Relaxed structures from a DFT study of Ru on Si's site in SiC (P63mc); 4H polytype, on the Si site with 4 C at 1.89 to 1.90 Å

They can include metastable forms, forms that only their symmetry keeps from distorting, and reference structures, such as a clean host or a free molecule. Many lattices were held, and may come from another functional. Learned potentials proposed many of the starting structures, and made any amorphous part.

A supercell with the defect (80 C, 1 Ru and 79 Si atoms), relaxed in r2SCAN:
160
Lattice="-6.1558 10.6622 0 7.6948 -2.6655 -10.0772 -12.3116 -5.3311 0" pbc="T T T"
Si 1.539 -2.664 -10.076
Si 0.002 -0.001 -10.076
Si -4.625 2.66 -10.065
Si -1.53 2.661 -10.064
Si 1.542 2.665 -10.075
Si -3.077 5.341 -10.064
Si 0 5.331 -10.076
C -6.157 -5.331 -8.191
C -3.077 -5.331 -8.192
C -7.696 -2.665 -8.191
C -4.617 -2.664 -8.192
C -1.538 -2.664 -8.191
C 1.539 -2.664 -8.187
C 4.616 -2.666 -8.191
C -9.234 0 -8.188
C -6.159 0 -8.191
C -3.076 0.002 -8.191
C 0.001 0 -8.187
C 3.076 0.001 -8.191
C -10.774 2.665 -8.19
C -7.697 2.663 -8.191
C -4.624 2.662 -8.176
C -1.532 2.662 -8.175
C 1.54 2.665 -8.187
C -6.154 5.332 -8.191
C -3.077 5.34 -8.174
C 0 5.331 -8.188
Si -4.618 -6.221 -7.564
Si -6.158 -3.553 -7.563
Si -3.076 -3.553 -7.564
Si 0 -3.553 -7.558
Si -7.696 -0.889 -7.558
Si -4.618 -0.883 -7.566
Si -1.54 -0.888 -7.558
Si 1.537 -0.888 -7.557
Si 4.612 -0.89 -7.566
Si -9.236 1.777 -7.558
Si -6.16 1.775 -7.554
Si -3.078 1.778 -7.556
Si 0.003 1.775 -7.551
Si 3.078 1.777 -7.557
Si -7.691 4.44 -7.566
Si -4.617 4.443 -7.556
Si -1.539 4.443 -7.554
Si 1.538 4.443 -7.557
Si -3.079 7.112 -7.552
Si -0.001 7.109 -7.558
C -7.707 -6.225 -5.676
C -9.234 -3.554 -5.662
C -6.158 -3.553 -5.67
C -3.078 -3.552 -5.67
C -10.773 -0.888 -5.662
C -7.696 -0.889 -5.662
C -4.618 -0.875 -5.677
C -1.541 -0.888 -5.663
C 1.535 -0.888 -5.663
C -12.313 1.778 -5.662
C -9.235 1.778 -5.662
C -6.158 1.777 -5.661
C -3.078 1.779 -5.662
C 0.001 1.777 -5.658
C -10.774 4.442 -5.67
C -7.685 4.438 -5.676
C -4.616 4.443 -5.662
C -1.538 4.445 -5.66
C -6.158 7.108 -5.663
C -3.081 7.11 -5.658
Si -6.165 -5.336 -5.064
Si -4.618 -2.653 -5.066
Si -9.225 5.328 -5.066
Si -10.772 -2.665 -5.037
Si -7.694 -2.666 -5.038
Si -1.54 -2.666 -5.039
Si -12.311 0.001 -5.038
Si -9.234 0 -5.038
Si -6.157 0.003 -5.04
Si -3.078 0.004 -5.041
Si -0.002 0 -5.037
Si 3.073 -0.001 -5.041
Si -10.773 2.667 -5.038
Si -7.694 2.665 -5.041
Si -4.617 2.666 -5.04
Si -1.538 2.668 -5.038
Si -6.152 5.331 -5.041
Si -3.078 5.332 -5.038
Si -4.619 7.998 -5.037
Si -1.542 7.995 -5.039
C -9.252 -5.334 -3.152
C -4.617 -2.571 -3.187
C -6.159 0.012 -3.152
C -3.073 0.015 -3.152
C -13.86 2.653 -3.15
C -7.686 2.657 -3.152
C -4.615 2.666 -3.151
C -12.394 5.284 -3.185
C -9.152 5.285 -3.186
C -6.139 5.329 -3.152
C -10.774 -2.665 -3.149
C -7.699 -2.664 -3.148
C -12.311 -0.001 -3.15
C -9.234 -0.001 -3.149
C -0.005 0 -3.149
C -10.774 2.661 -3.149
C -1.537 2.669 -3.15
C -3.075 5.328 -3.15
C -7.692 7.998 -3.149
C -4.618 7.995 -3.149
Si -10.781 -4.443 -2.519
Si -7.72 -4.441 -2.515
Si -12.311 -1.776 -2.519
Si -9.236 -1.776 -2.518
Si -6.169 -1.759 -2.513
Si -3.063 -1.758 -2.515
Si -13.852 0.881 -2.519
Si -10.772 0.885 -2.518
Si -7.695 0.888 -2.518
Si -4.616 0.891 -2.519
Si -1.537 0.895 -2.519
Si -12.322 3.531 -2.514
Si -9.226 3.533 -2.514
Si -15.393 3.551 -2.519
Si -6.152 3.553 -2.519
Si -3.077 3.553 -2.519
Ru -10.771 6.222 -2.526
Si -7.668 6.222 -2.514
Si -4.609 6.218 -2.519
Si -6.154 8.886 -2.518
C -10.774 -4.443 -0.625
C -12.31 -1.777 -0.625
C -9.233 -1.777 -0.624
C -6.155 -1.773 -0.622
C -13.85 0.886 -0.625
C -10.771 0.889 -0.624
C -7.693 0.889 -0.624
C -4.617 0.889 -0.624
C -1.538 0.89 -0.624
C -15.391 3.553 -0.625
C -12.313 3.551 -0.622
C -9.23 3.552 -0.622
C -6.155 3.554 -0.624
C -3.077 3.554 -0.625
C -13.855 6.218 -0.623
C -7.689 6.218 -0.622
C -4.615 6.219 -0.624
C -9.232 8.888 -0.623
C -6.156 8.885 -0.623
C -10.772 6.22 -0.515
Si -10.772 -2.666 -0.002
Si -7.693 -2.666 -0.001
Si -12.311 0 -0.002
Si -9.233 0 -0.001
Si -3.078 0.001 -0.001
Si -0.001 -0.001 -0.001
Si -13.853 2.664 -0.002
Si -10.772 2.666 0
Si -4.617 2.666 -0.002
Si -1.538 2.666 -0.002
Si -15.393 5.329 -0.001
Si -3.078 5.33 -0.001
Si -4.617 7.996 0
